Relaxed structures from a DFT study of these cases:
- the reaction MeSO3H → O3SMe* + H* (by O-H scission, opening one of the surface's Si-O bonds; MeSO3H = methanesulfonic acid) on amorphous SiO2 with 4.1 OH per nm²
- the reaction OH* + MeSO3H → O3SMe* + H2O (MeSO3H = methanesulfonic acid) on amorphous SiO2 with 4.1 OH per nm²
- methanesulfonic acid adsorbed on amorphous SiO2 with 4.1 OH per nm²

They can include metastable forms and reference structures, such as a clean host or a free molecule. Learned potentials proposed many of the starting structures, and made any amorphous part.

A slab (CH16O63SSi29), relaxed in r2SCAN+rVV10 with the first 34 atoms held:
110
Lattice="12.0481 0 0 -0.1842 12.0409 0 0 0 30" pbc="T T F"
H 6.495 8.504 6
H 1.397 2.37 6.221
H 5.891 4.253 6.189
H 11.44 11.547 6.236
O 0.269 11.59 6.618
O 0.771 2.226 6.933
O 8.161 3.645 7.092
H 10.634 4.226 7.212
Si 6.606 3.958 7.436
Si 6.571 8.685 7.449
Si 0.771 0.764 7.654
O 7.192 10.182 7.744
H 2.94 4.14 7.884
Si 9.444 3.98 8.027
O 5.941 2.668 8.148
O 7.549 7.546 8.092
O 5.076 8.57 8.086
O 2.237 0.405 8.21
O 6.488 5.182 8.481
O 9.145 0.083 8.704
O 11.695 0.874 8.784
O 9.067 5.368 8.81
O 3.884 10.753 8.875
O 9.703 2.679 8.951
Si 7.654 6.183 8.968
Si 7.948 10.878 9
Si 3.326 0.06 9.346
Si 10.2 1.178 9.301
Si 4.285 9.267 9.312
O 8.806 9.659 9.647
O 2.968 8.441 9.835
O 6.863 11.426 10.101
O 5.329 9.28 10.562
O 2.308 11.819 10.685
Si 3.009 4.289 9.327
O 3.015 5.886 9.452
O 4.473 1.161 9.66
Si 5.361 2.515 9.666
O 4.377 3.743 9.989
O 1.797 3.577 10.139
O 7.327 6.421 10.537
Si 2.855 7.016 10.562
O 6.527 2.624 10.8
O 10.347 1.097 10.903
Si 9.195 9.478 11.219
O 1.406 6.79 11.256
O 10.673 10.015 11.52
O 11.732 3.271 11.565
O 4.138 7.024 11.568
Si 1.302 3.308 11.662
O 9.006 7.964 11.72
Si 7.104 11.493 11.703
O 9.038 3.187 11.759
Si 10.446 2.365 11.917
Si 4.968 8.392 11.909
O 7.95 0.868 12.047
Si 7.607 2.444 11.996
Si 7.668 7.077 11.968
Si 2.007 0.278 12.142
O 8.168 10.36 12.105
O 1.947 1.91 12.212
O 0.337 11.779 12.404
O 6.412 7.981 12.498
O 1.723 4.578 12.607
Si 1.195 6.119 12.722
O 5.855 11.322 12.72
Si 11.402 10.589 12.844
O 3.988 9.245 12.864
O 7.969 6.033 13.158
O 2.789 11.618 13.247
O 11.734 6.125 13.324
O 10.674 1.839 13.415
O 0.181 9.32 13.412
O 7.114 2.788 13.502
O 1.969 7.191 13.681
O 10.336 11.257 13.894
Si 3.362 10.267 13.952
Si 1.16 8.443 14.369
Si 5.93 11.294 14.367
Si 10.258 0.725 14.512
H 8.014 10.488 14.581
Si 8.293 6.372 14.726
O 8.686 0.97 14.836
H 4.3 1.754 14.835
O 3.685 2.515 14.772
Si 11.249 6.529 14.842
O 9.749 7.1 14.789
O 6.127 0.785 14.894
Si 7.333 1.886 14.858
O 2.273 9.494 14.874
O 7.118 10.329 14.9
O 4.554 10.697 14.942
H 7.026 8.196 15.16
O 7.156 7.274 15.414
O 0.182 7.7 15.432
O 1.691 3.578 15.579
O 8.429 4.986 15.574
O 1.876 1.117 15.709
H -0.003 0.927 15.848
S 2.498 2.414 15.802
H 11.974 4.596 15.778
H 9.344 4.8 15.848
O 11.221 5.206 15.787
O 11.076 0.931 15.878
H 7.503 3.686 16.094
O 7.142 2.779 16.169
C 3.318 2.544 17.355
H 3.852 3.49 17.38
H 4.009 1.708 17.452
H 2.554 2.5 18.129

A slab (CH16O63SSi29), relaxed in r2SCAN+rVV10 with the first 34 atoms held:
110
Lattice="12.0481 0 0 -0.1842 12.0409 0 0 0 30" pbc="T T F"
H 6.495 8.504 6
H 1.397 2.37 6.221
H 5.891 4.253 6.189
H 11.44 11.547 6.236
O 0.269 11.59 6.618
O 0.771 2.226 6.933
O 8.161 3.645 7.092
H 10.634 4.226 7.212
Si 6.606 3.958 7.436
Si 6.571 8.685 7.449
Si 0.771 0.764 7.654
O 7.192 10.182 7.744
H 2.94 4.14 7.884
Si 9.444 3.98 8.027
O 5.941 2.668 8.148
O 7.549 7.546 8.092
O 5.076 8.57 8.086
O 2.237 0.405 8.21
O 6.488 5.182 8.481
O 9.145 0.083 8.704
O 11.695 0.874 8.784
O 9.067 5.368 8.81
O 3.884 10.753 8.875
O 9.703 2.679 8.951
Si 7.654 6.183 8.968
Si 7.948 10.878 9
Si 3.326 0.06 9.346
Si 10.2 1.178 9.301
Si 4.285 9.267 9.312
O 8.806 9.659 9.647
O 2.968 8.441 9.835
O 6.863 11.426 10.101
O 5.329 9.28 10.562
O 2.308 11.819 10.685
Si 3.006 4.284 9.332
O 2.989 5.879 9.471
O 4.473 1.162 9.66
Si 5.365 2.514 9.667
O 4.381 3.744 9.991
O 1.801 3.554 10.14
O 7.322 6.42 10.534
Si 2.846 7.021 10.574
O 6.536 2.618 10.8
O 10.352 1.095 10.903
Si 9.2 9.47 11.214
O 1.402 6.812 11.284
O 10.685 10 11.495
O 11.742 3.264 11.581
O 4.138 7.024 11.569
Si 1.312 3.304 11.67
O 9.003 7.959 11.715
Si 7.105 11.487 11.704
O 9.048 3.173 11.791
Si 10.459 2.354 11.926
Si 4.963 8.395 11.91
O 7.964 0.857 12.048
Si 7.609 2.432 12.004
Si 7.659 7.077 11.965
Si 2.022 0.276 12.148
O 8.182 10.361 12.106
O 1.973 1.913 12.231
O 0.343 11.784 12.39
O 6.412 7.994 12.489
O 1.742 4.587 12.594
Si 1.189 6.119 12.743
O 5.861 11.316 12.721
Si 11.435 10.564 12.808
O 3.975 9.242 12.86
O 7.942 6.033 13.157
O 11.727 6.121 13.343
O 2.788 11.61 13.253
O 10.714 1.796 13.414
O 0.229 9.305 13.361
O 7.099 2.762 13.505
O 1.974 7.166 13.72
O 10.363 11.211 13.873
Si 3.369 10.264 13.962
H 3.497 2.776 14.257
Si 1.169 8.439 14.373
H 7.978 10.325 14.376
Si 5.946 11.267 14.373
Si 10.252 0.666 14.461
Si 8.259 6.423 14.719
O 9.709 7.172 14.737
O 8.727 0.984 14.843
Si 11.2 6.572 14.84
O 7.139 10.267 14.848
O 6.205 0.728 14.937
Si 7.342 1.87 14.866
O 2.274 9.495 14.882
O 4.571 10.671 14.944
H 7.019 8.27 15.168
C 3.536 2.939 15.332
O 0.971 3.489 15.255
O 7.113 7.33 15.377
O 0.145 7.741 15.417
O 1.724 1.184 15.589
H 3.814 3.966 15.562
O 8.403 5.055 15.591
H 0.762 0.954 15.72
O 11.164 0.756 15.824
H 4.219 2.243 15.816
H 11.824 4.608 15.751
O 11.117 5.285 15.82
H 9.325 4.91 15.879
S 1.932 2.69 15.998
H 7.535 3.708 16.063
O 7.216 2.786 16.164
H 10.807 1.266 16.557
O 1.939 2.836 17.418

A slab (CH16O63SSi29), relaxed in r2SCAN+rVV10 with the first 34 atoms held:
110
Lattice="12.0481 0 0 -0.1842 12.0409 0 0 0 30" pbc="T T F"
H 6.495 8.504 6
H 1.397 2.37 6.221
H 5.891 4.253 6.189
H 11.44 11.547 6.236
O 0.269 11.59 6.618
O 0.771 2.226 6.933
O 8.161 3.645 7.092
H 10.634 4.226 7.212
Si 6.606 3.958 7.436
Si 6.571 8.685 7.449
Si 0.771 0.764 7.654
O 7.192 10.182 7.744
H 2.94 4.14 7.884
Si 9.444 3.98 8.027
O 5.941 2.668 8.148
O 7.549 7.546 8.092
O 5.076 8.57 8.086
O 2.237 0.405 8.21
O 6.488 5.182 8.481
O 9.145 0.083 8.704
O 11.695 0.874 8.784
O 9.067 5.368 8.81
O 3.884 10.753 8.875
O 9.703 2.679 8.951
Si 7.654 6.183 8.968
Si 7.948 10.878 9
Si 3.326 0.06 9.346
Si 10.2 1.178 9.301
Si 4.285 9.267 9.312
O 8.806 9.659 9.647
O 2.968 8.441 9.835
O 6.863 11.426 10.101
O 5.329 9.28 10.562
O 2.308 11.819 10.685
Si 3.014 4.298 9.326
O 3.023 5.894 9.456
O 4.472 1.163 9.66
Si 5.364 2.514 9.668
O 4.377 3.741 9.994
O 1.794 3.603 10.138
O 7.322 6.421 10.535
Si 2.854 7.02 10.571
O 6.523 2.623 10.811
O 10.35 1.097 10.902
Si 9.2 9.475 11.216
O 1.41 6.776 11.274
O 11.725 3.278 11.545
O 10.681 10.012 11.505
O 4.136 7.028 11.579
Si 1.29 3.314 11.651
O 9.008 7.96 11.711
Si 7.109 11.488 11.705
O 9.037 3.182 11.772
Si 10.447 2.364 11.916
Si 4.967 8.399 11.911
O 7.964 0.861 12.037
Si 7.608 2.433 12.006
Si 7.664 7.081 11.964
Si 2.014 0.287 12.141
O 8.176 10.356 12.103
O 1.965 1.927 12.198
O 0.338 11.798 12.385
O 6.412 7.991 12.492
O 1.706 4.568 12.632
Si 1.182 6.122 12.747
O 5.868 11.323 12.731
Si 11.421 10.591 12.822
O 3.98 9.257 12.854
O 7.949 6.035 13.156
O 2.784 11.631 13.256
O 10.716 1.837 13.405
O 11.724 6.134 13.352
O 0.226 9.327 13.363
O 7.117 2.756 13.515
O 1.971 7.185 13.704
H 3.524 3.478 13.874
O 10.364 11.246 13.884
Si 3.372 10.28 13.951
Si 1.169 8.46 14.364
Si 5.957 11.274 14.381
Si 10.31 0.718 14.503
H 8.031 10.443 14.598
Si 8.267 6.416 14.72
O 9.715 7.169 14.746
O 8.746 0.958 14.831
O 6.218 0.735 14.948
Si 7.385 1.858 14.875
H 4.434 2.311 14.89
C 3.84 3.224 14.884
Si 11.21 6.591 14.852
O 2.283 9.507 14.875
O 7.127 10.263 14.881
O 4.568 10.689 14.941
H 7.025 8.257 15.157
H 4.38 4.05 15.343
O 1.766 1.71 15.376
O 7.119 7.32 15.381
O 0.157 7.759 15.42
O 8.413 5.046 15.587
H 0.044 1.146 15.767
S 2.382 2.935 15.816
O 11.134 5.313 15.847
O 11.154 0.918 15.852
O 1.604 4.137 15.881
H 9.326 4.891 15.892
H 11.935 4.781 15.984
H 7.559 3.694 16.076
O 7.219 2.779 16.167
O 2.925 2.723 17.292
H 3.228 1.809 17.403

A slab (CH16O63SSi29), relaxed in r2SCAN+rVV10 with the first 34 atoms held:
110
Lattice="12.0481 0 0 -0.1842 12.0409 0 0 0 30" pbc="T T F"
H 6.495 8.504 6
H 1.397 2.37 6.221
H 5.891 4.253 6.189
H 11.44 11.547 6.236
O 0.269 11.59 6.618
O 0.771 2.226 6.933
O 8.161 3.645 7.092
H 10.634 4.226 7.212
Si 6.606 3.958 7.436
Si 6.571 8.685 7.449
Si 0.771 0.764 7.654
O 7.192 10.182 7.744
H 2.94 4.14 7.884
Si 9.444 3.98 8.027
O 5.941 2.668 8.148
O 7.549 7.546 8.092
O 5.076 8.57 8.086
O 2.237 0.405 8.21
O 6.488 5.182 8.481
O 9.145 0.083 8.704
O 11.695 0.874 8.784
O 9.067 5.368 8.81
O 3.884 10.753 8.875
O 9.703 2.679 8.951
Si 7.654 6.183 8.968
Si 7.948 10.878 9
Si 3.326 0.06 9.346
Si 10.2 1.178 9.301
Si 4.285 9.267 9.312
O 8.806 9.659 9.647
O 2.968 8.441 9.835
O 6.863 11.426 10.101
O 5.329 9.28 10.562
O 2.308 11.819 10.685
Si 3.019 4.299 9.327
O 3.039 5.895 9.447
O 4.473 1.163 9.66
Si 5.367 2.513 9.67
O 4.383 3.743 9.994
O 1.803 3.609 10.149
O 7.323 6.418 10.539
Si 2.84 7.017 10.561
O 6.526 2.623 10.816
O 10.344 1.093 10.903
O 1.382 6.761 11.229
Si 9.203 9.478 11.213
O 11.729 3.27 11.543
O 10.687 10.01 11.484
O 4.115 7.029 11.584
Si 1.295 3.322 11.664
O 8.998 7.966 11.723
Si 7.109 11.488 11.704
O 9.042 3.18 11.772
Si 10.452 2.36 11.917
Si 4.945 8.404 11.911
Si 7.612 2.434 12.012
Si 7.65 7.092 11.964
Si 2.02 0.296 12.142
O 7.958 0.861 12.05
O 8.184 10.363 12.102
O 1.966 1.934 12.21
O 0.339 11.81 12.369
O 6.39 7.987 12.493
O 1.676 4.591 12.633
Si 1.154 6.143 12.722
O 5.867 11.306 12.721
O 3.958 9.277 12.833
Si 11.428 10.597 12.797
O 7.933 6.059 13.178
O 11.7 6.16 13.346
O 2.784 11.649 13.267
O 10.717 1.833 13.411
H 4.063 5.029 13.398
O 0.225 9.344 13.352
O 7.14 2.772 13.526
O 1.948 7.238 13.626
O 10.355 11.237 13.851
Si 3.375 10.291 13.953
H 5.595 4.59 14.214
C 4.509 4.56 14.271
Si 1.18 8.486 14.348
H 4.174 3.527 14.372
Si 5.965 11.268 14.372
Si 10.308 0.693 14.482
H 8.045 10.449 14.523
Si 8.268 6.462 14.726
O 8.762 0.974 14.844
O 9.721 7.179 14.774
O 6.24 0.725 14.924
Si 7.386 1.859 14.881
Si 11.232 6.621 14.855
O 2.281 9.53 14.873
O 7.158 10.26 14.853
O 4.592 10.662 14.933
H 7.123 8.386 15.148
O 7.119 7.429 15.344
O 4.396 6.922 15.378
O 0.17 7.791 15.41
H 5.366 7.048 15.514
O 8.332 5.114 15.627
S 3.996 5.426 15.722
O 11.257 0.748 15.785
O 2.562 5.408 15.796
O 11.206 5.349 15.871
H 9.203 4.945 16.017
H 7.428 3.701 16.128
O 7.274 2.744 16.199
H 0.013 5.062 16.215
H 11.061 1.371 16.486
O 4.78 4.973 16.828

A slab (CH16O63SSi29), relaxed in r2SCAN+rVV10 with the first 34 atoms held:
110
Lattice="12.0481 0 0 -0.1842 12.0409 0 0 0 30" pbc="T T F"
H 6.495 8.504 6
H 1.397 2.37 6.221
H 5.891 4.253 6.189
H 11.44 11.547 6.236
O 0.269 11.59 6.618
O 0.771 2.226 6.933
O 8.161 3.645 7.092
H 10.634 4.226 7.212
Si 6.606 3.958 7.436
Si 6.571 8.685 7.449
Si 0.771 0.764 7.654
O 7.192 10.182 7.744
H 2.94 4.14 7.884
Si 9.444 3.98 8.027
O 5.941 2.668 8.148
O 7.549 7.546 8.092
O 5.076 8.57 8.086
O 2.237 0.405 8.21
O 6.488 5.182 8.481
O 9.145 0.083 8.704
O 11.695 0.874 8.784
O 9.067 5.368 8.81
O 3.884 10.753 8.875
O 9.703 2.679 8.951
Si 7.654 6.183 8.968
Si 7.948 10.878 9
Si 3.326 0.06 9.346
Si 10.2 1.178 9.301
Si 4.285 9.267 9.312
O 8.806 9.659 9.647
O 2.968 8.441 9.835
O 6.863 11.426 10.101
O 5.329 9.28 10.562
O 2.308 11.819 10.685
Si 3.012 4.295 9.331
O 3.01 5.891 9.458
O 4.472 1.164 9.66
Si 5.362 2.516 9.666
O 4.386 3.75 9.988
O 1.809 3.587 10.156
O 7.331 6.411 10.542
Si 2.846 7.019 10.572
O 6.532 2.623 10.802
O 10.341 1.086 10.902
Si 9.2 9.472 11.214
O 1.404 6.789 11.274
O 11.736 3.258 11.549
O 10.688 9.991 11.49
O 4.133 7.027 11.574
Si 1.303 3.308 11.674
O 9.001 7.962 11.724
Si 7.107 11.489 11.702
O 9.052 3.179 11.76
Si 10.458 2.352 11.918
Si 4.957 8.399 11.909
Si 7.621 2.44 11.987
Si 7.656 7.084 11.97
Si 2.011 0.281 12.143
O 7.954 0.863 12.058
O 8.18 10.363 12.101
O 1.961 1.915 12.22
O 0.33 11.793 12.365
O 6.406 7.999 12.483
O 1.687 4.577 12.639
Si 1.165 6.123 12.743
O 5.858 11.326 12.719
Si 11.432 10.573 12.802
O 3.974 9.256 12.854
O 7.934 6.066 13.195
O 11.695 6.165 13.322
O 2.762 11.614 13.268
O 10.704 1.816 13.409
O 0.246 9.325 13.352
O 7.153 2.781 13.508
O 1.957 7.172 13.713
O 10.353 11.214 13.854
Si 3.363 10.268 13.961
Si 1.161 8.448 14.371
Si 5.945 11.286 14.365
Si 10.338 0.674 14.491
H 8.038 10.487 14.5
Si 8.205 6.518 14.744
Si 7.411 1.836 14.817
O 6.235 0.748 14.932
O 8.778 0.965 14.863
Si 11.23 6.54 14.856
O 9.716 7.099 14.852
O 2.285 9.486 14.889
O 7.157 10.314 14.855
O 4.575 10.684 14.936
H 7.117 8.503 15.097
O 7.142 7.56 15.329
O 0.13 7.762 15.415
O 8.108 5.172 15.668
O 11.41 5.192 15.715
O 11.282 0.716 15.781
H 7.471 3.795 15.858
O 7.33 2.829 16.106
H 11.158 1.398 16.458
H 8.643 5.181 16.484
H 10.978 5.077 16.571
H 7.919 2.678 17.4
O 10.763 2.505 17.867
O 9.648 4.684 17.885
O 8.352 2.654 18.364
S 9.728 3.332 18.423
C 9.957 3.444 20.16
H 10.934 3.897 20.316
H 9.933 2.438 20.571
H 9.168 4.065 20.578

A slab (H12O60Si29), relaxed in r2SCAN+rVV10 with the first 34 atoms held:
101
Lattice="12.0481 0 0 -0.1842 12.0409 0 0 0 30" pbc="T T F"
H 6.495 8.504 6
H 1.397 2.37 6.221
H 5.891 4.253 6.189
H 11.44 11.547 6.236
O 0.269 11.59 6.618
O 0.771 2.226 6.933
O 8.161 3.645 7.092
H 10.634 4.226 7.212
Si 6.606 3.958 7.436
Si 6.571 8.685 7.449
Si 0.771 0.764 7.654
O 7.192 10.182 7.744
H 2.94 4.14 7.884
Si 9.444 3.98 8.027
O 5.941 2.668 8.148
O 7.549 7.546 8.092
O 5.076 8.57 8.086
O 2.237 0.405 8.21
O 6.488 5.182 8.481
O 9.145 0.083 8.704
O 11.695 0.874 8.784
O 9.067 5.368 8.81
O 3.884 10.753 8.875
O 9.703 2.679 8.951
Si 7.654 6.183 8.968
Si 7.948 10.878 9
Si 3.326 0.06 9.346
Si 10.2 1.178 9.301
Si 4.285 9.267 9.312
O 8.806 9.659 9.647
O 2.968 8.441 9.835
O 6.863 11.426 10.101
O 5.329 9.28 10.562
O 2.308 11.819 10.685
Si 3.013 4.295 9.331
O 3.009 5.891 9.459
O 4.472 1.164 9.661
Si 5.366 2.515 9.67
O 4.382 3.746 9.988
O 1.804 3.597 10.161
O 7.32 6.42 10.535
Si 2.852 7.02 10.572
O 6.531 2.627 10.807
O 10.35 1.09 10.902
Si 9.2 9.472 11.213
O 1.41 6.785 11.283
O 10.69 9.988 11.491
O 11.73 3.266 11.564
O 4.137 7.028 11.575
Si 1.298 3.308 11.675
O 9.001 7.959 11.714
Si 7.109 11.489 11.705
O 9.047 3.175 11.785
Si 10.452 2.35 11.924
Si 4.96 8.402 11.911
O 7.96 0.863 12.038
Si 7.609 2.437 12.01
Si 7.653 7.085 11.964
Si 2.016 0.281 12.143
O 8.187 10.365 12.102
O 1.955 1.915 12.221
O 0.341 11.781 12.369
O 6.407 8.001 12.489
O 1.687 4.57 12.654
Si 1.18 6.122 12.749
O 5.868 11.316 12.728
O 3.964 9.256 12.846
Si 11.437 10.567 12.801
O 7.934 6.051 13.168
O 0.243 9.307 13.347
O 2.772 11.625 13.268
O 10.721 1.804 13.413
O 11.715 6.147 13.353
O 7.125 2.765 13.519
O 1.968 7.167 13.725
O 10.377 11.21 13.868
Si 3.374 10.278 13.956
Si 1.181 8.457 14.365
Si 5.955 11.28 14.38
Si 10.291 0.668 14.479
H 8.026 10.431 14.529
Si 8.232 6.469 14.724
O 9.701 7.188 14.745
O 8.737 0.938 14.81
Si 11.196 6.624 14.838
O 6.219 0.735 14.945
Si 7.377 1.855 14.869
O 2.287 9.501 14.884
O 7.138 10.27 14.868
O 4.579 10.67 14.938
H 7.035 8.355 15.135
O 7.111 7.415 15.361
O 0.154 7.77 15.424
O 8.345 5.119 15.628
O 11.2 0.773 15.814
O 11.118 5.347 15.856
H 9.243 4.958 15.957
H 7.54 3.706 16.056
H 11.925 4.913 16.141
O 7.33 2.76 16.181
H 10.832 1.223 16.575

A slab (H12O60Si29), relaxed in r2SCAN+rVV10 with the first 34 atoms held:
101
Lattice="12.0481 0 0 -0.1842 12.0409 0 0 0 30" pbc="T T F"
H 6.495 8.504 6
H 1.397 2.37 6.221
H 5.891 4.253 6.189
H 11.44 11.547 6.236
O 0.269 11.59 6.618
O 0.771 2.226 6.933
O 8.161 3.645 7.092
H 10.634 4.226 7.212
Si 6.606 3.958 7.436
Si 6.571 8.685 7.449
Si 0.771 0.764 7.654
O 7.192 10.182 7.744
H 2.94 4.14 7.884
Si 9.444 3.98 8.027
O 5.941 2.668 8.148
O 7.549 7.546 8.092
O 5.076 8.57 8.086
O 2.237 0.405 8.21
O 6.488 5.182 8.481
O 9.145 0.083 8.704
O 11.695 0.874 8.784
O 9.067 5.368 8.81
O 3.884 10.753 8.875
O 9.703 2.679 8.951
Si 7.654 6.183 8.968
Si 7.948 10.878 9
Si 3.326 0.06 9.346
Si 10.2 1.178 9.301
Si 4.285 9.267 9.312
O 8.806 9.659 9.647
O 2.968 8.441 9.835
O 6.863 11.426 10.101
O 5.329 9.28 10.562
O 2.308 11.819 10.685
Si 3.014 4.294 9.331
O 3.013 5.891 9.457
O 4.472 1.164 9.661
Si 5.366 2.515 9.67
O 4.383 3.746 9.989
O 1.805 3.598 10.161
O 7.321 6.419 10.536
Si 2.853 7.019 10.57
O 6.531 2.625 10.807
O 10.348 1.089 10.902
Si 9.199 9.472 11.213
O 1.41 6.783 11.277
O 10.688 9.989 11.493
O 11.729 3.265 11.559
O 4.137 7.027 11.574
Si 1.297 3.308 11.674
O 9 7.959 11.715
Si 7.108 11.489 11.705
O 9.045 3.174 11.787
Si 10.452 2.35 11.924
Si 4.96 8.401 11.91
O 7.959 0.861 12.042
Si 7.607 2.435 12.011
Si 7.653 7.084 11.965
Si 2.015 0.281 12.143
O 8.185 10.364 12.102
O 1.954 1.914 12.22
O 0.34 11.78 12.37
O 6.407 8.001 12.49
O 1.683 4.57 12.654
Si 1.177 6.122 12.744
O 5.865 11.314 12.725
O 3.962 9.254 12.846
Si 11.432 10.569 12.804
O 7.933 6.05 13.169
O 11.71 6.151 13.344
O 2.77 11.623 13.269
O 10.724 1.806 13.412
O 0.235 9.308 13.354
O 7.12 2.764 13.52
O 1.965 7.167 13.72
O 10.371 11.215 13.868
Si 3.372 10.275 13.956
Si 1.176 8.455 14.365
Si 5.953 11.275 14.377
Si 10.29 0.675 14.481
H 8.016 10.402 14.484
Si 8.23 6.463 14.727
O 8.738 0.948 14.817
Si 11.194 6.617 14.833
O 9.698 7.183 14.75
O 6.22 0.729 14.945
Si 7.372 1.856 14.87
O 2.284 9.498 14.883
O 7.138 10.265 14.859
O 4.577 10.667 14.938
H 7.025 8.343 15.136
O 7.107 7.405 15.367
O 0.152 7.761 15.422
O 8.341 5.112 15.629
O 11.204 0.79 15.811
O 11.117 5.331 15.839
H 9.241 4.936 15.942
H 7.521 3.705 16.063
H 11.92 4.871 16.092
O 7.31 2.759 16.183
H 10.808 1.162 16.6

A slab (CH14O62SSi29), relaxed in r2SCAN+rVV10 with the first 34 atoms held:
107
Lattice="12.0481 0 0 -0.1842 12.0409 0 0 0 30" pbc="T T F"
H 6.495 8.504 6
H 1.397 2.37 6.221
H 5.891 4.253 6.189
H 11.44 11.547 6.236
O 0.269 11.59 6.618
O 0.771 2.226 6.933
O 8.161 3.645 7.092
H 10.634 4.226 7.212
Si 6.606 3.958 7.436
Si 6.571 8.685 7.449
Si 0.771 0.764 7.654
O 7.192 10.182 7.744
H 2.94 4.14 7.884
Si 9.444 3.98 8.027
O 5.941 2.668 8.148
O 7.549 7.546 8.092
O 5.076 8.57 8.086
O 2.237 0.405 8.21
O 6.488 5.182 8.481
O 9.145 0.083 8.704
O 11.695 0.874 8.784
O 9.067 5.368 8.81
O 3.884 10.753 8.875
O 9.703 2.679 8.951
Si 7.654 6.183 8.968
Si 7.948 10.878 9
Si 3.326 0.06 9.346
Si 10.2 1.178 9.301
Si 4.285 9.267 9.312
O 8.806 9.659 9.647
O 2.968 8.441 9.835
O 6.863 11.426 10.101
O 5.329 9.28 10.562
O 2.308 11.819 10.685
Si 3.015 4.296 9.331
O 3.013 5.892 9.459
O 4.47 1.164 9.659
Si 5.365 2.514 9.67
O 4.386 3.747 9.988
O 1.807 3.595 10.158
O 7.323 6.421 10.535
Si 2.853 7.02 10.573
O 6.525 2.61 10.814
O 10.353 1.101 10.901
Si 9.195 9.468 11.214
O 1.411 6.789 11.281
O 10.68 10 11.491
O 11.73 3.287 11.554
O 4.139 7.028 11.575
Si 1.301 3.318 11.675
O 9.002 7.958 11.717
Si 7.107 11.491 11.704
O 9.033 3.187 11.765
Si 10.447 2.381 11.898
Si 4.964 8.399 11.911
O 7.974 0.857 12.045
Si 7.606 2.431 12.015
Si 7.658 7.074 11.97
Si 2.011 0.287 12.14
O 8.18 10.36 12.106
O 1.949 1.919 12.216
O 0.328 11.797 12.37
O 6.411 7.994 12.493
O 1.697 4.578 12.647
Si 1.18 6.126 12.749
O 5.862 11.321 12.72
O 3.969 9.257 12.848
Si 11.437 10.572 12.795
O 7.947 6.033 13.162
O 11.716 6.152 13.344
O 0.247 9.324 13.342
O 2.759 11.622 13.267
O 10.702 1.832 13.391
O 7.136 2.752 13.526
O 1.967 7.179 13.719
O 10.366 11.216 13.87
Si 3.369 10.276 13.954
Si 10.264 0.682 14.416
Si 1.172 8.458 14.366
H 7.969 10.291 14.363
Si 5.955 11.264 14.372
Si 8.261 6.41 14.73
O 9.701 7.187 14.746
Si 11.198 6.606 14.842
O 7.13 10.237 14.836
O 6.242 0.71 14.949
O 8.761 0.975 14.86
Si 7.367 1.864 14.896
O 2.279 9.507 14.884
O 4.569 10.68 14.937
H 7.005 8.245 15.165
O 7.11 7.31 15.391
O 0.134 7.787 15.412
O 8.418 5.041 15.592
O 11.29 0.795 15.727
O 0.419 2.943 15.843
H 11.746 4.578 15.787
O 11.145 5.343 15.847
H 9.325 4.892 15.919
H 7.563 3.68 16.117
O 7.22 2.767 16.194
S 11.59 2.079 16.596
O 10.364 2.625 17.085
H 1.342 0.861 17.467
C 0.458 1.328 17.892
H 11.871 0.6 18.389
H 0.736 2.128 18.575

A slab (CH14O62SSi29), relaxed in r2SCAN+rVV10 with the first 34 atoms held:
107
Lattice="12.0481 0 0 -0.1842 12.0409 0 0 0 30" pbc="T T F"
H 6.495 8.504 6
H 1.397 2.37 6.221
H 5.891 4.253 6.189
H 11.44 11.547 6.236
O 0.269 11.59 6.618
O 0.771 2.226 6.933
O 8.161 3.645 7.092
H 10.634 4.226 7.212
Si 6.606 3.958 7.436
Si 6.571 8.685 7.449
Si 0.771 0.764 7.654
O 7.192 10.182 7.744
H 2.94 4.14 7.884
Si 9.444 3.98 8.027
O 5.941 2.668 8.148
O 7.549 7.546 8.092
O 5.076 8.57 8.086
O 2.237 0.405 8.21
O 6.488 5.182 8.481
O 9.145 0.083 8.704
O 11.695 0.874 8.784
O 9.067 5.368 8.81
O 3.884 10.753 8.875
O 9.703 2.679 8.951
Si 7.654 6.183 8.968
Si 7.948 10.878 9
Si 3.326 0.06 9.346
Si 10.2 1.178 9.301
Si 4.285 9.267 9.312
O 8.806 9.659 9.647
O 2.968 8.441 9.835
O 6.863 11.426 10.101
O 5.329 9.28 10.562
O 2.308 11.819 10.685
Si 3.011 4.295 9.329
O 3.005 5.891 9.452
O 4.472 1.164 9.658
Si 5.362 2.517 9.667
O 4.381 3.749 9.987
O 1.804 3.59 10.153
O 7.327 6.415 10.537
Si 2.853 7.017 10.569
O 6.528 2.627 10.804
O 10.354 1.103 10.903
Si 9.193 9.476 11.219
O 1.413 6.782 11.281
O 10.672 10.008 11.523
O 11.738 3.282 11.564
O 4.144 7.02 11.564
Si 1.312 3.305 11.674
O 9.004 7.962 11.713
Si 7.102 11.495 11.705
O 9.04 3.189 11.773
Si 10.452 2.379 11.901
Si 4.967 8.391 11.909
O 7.969 0.867 12.027
Si 7.606 2.439 12.002
Si 7.663 7.077 11.965
Si 2.02 0.276 12.148
O 8.176 10.367 12.11
O 1.959 1.909 12.211
O 0.339 11.776 12.359
O 6.416 7.993 12.486
O 1.713 4.567 12.642
Si 1.19 6.11 12.747
O 5.862 11.337 12.73
Si 11.447 10.571 12.822
O 3.986 9.228 12.871
O 7.949 6.047 13.169
O 2.796 11.584 13.225
O 10.704 1.834 13.401
O 11.726 6.118 13.351
O 0.228 9.304 13.375
O 7.122 2.759 13.513
O 1.972 7.165 13.716
O 10.408 11.234 13.922
Si 3.37 10.259 13.958
Si 10.241 0.698 14.43
Si 1.174 8.436 14.377
Si 5.934 11.286 14.382
H 7.985 10.39 14.459
Si 8.251 6.46 14.728
O 9.717 7.184 14.748
O 8.704 0.912 14.791
Si 11.202 6.572 14.844
Si 7.353 1.858 14.869
O 2.281 9.485 14.889
O 7.118 10.273 14.863
O 4.563 10.676 14.947
O 6.195 0.74 14.958
O 1.33 0.752 15.143
H 7.021 8.329 15.127
O 7.122 7.397 15.368
O 0.155 7.732 15.428
O 8.367 5.109 15.631
H 11.7 4.534 15.811
O 11.095 5.294 15.836
O 11.051 0.989 15.861
O 0.491 2.937 15.915
H 9.287 4.948 15.914
S 0.484 1.504 16.017
H 7.574 3.707 16.053
O 7.328 2.766 16.175
C 0.781 1.047 17.686
H 0.53 12.005 17.763
H 1.787 1.388 17.923
H 0.046 1.538 18.319
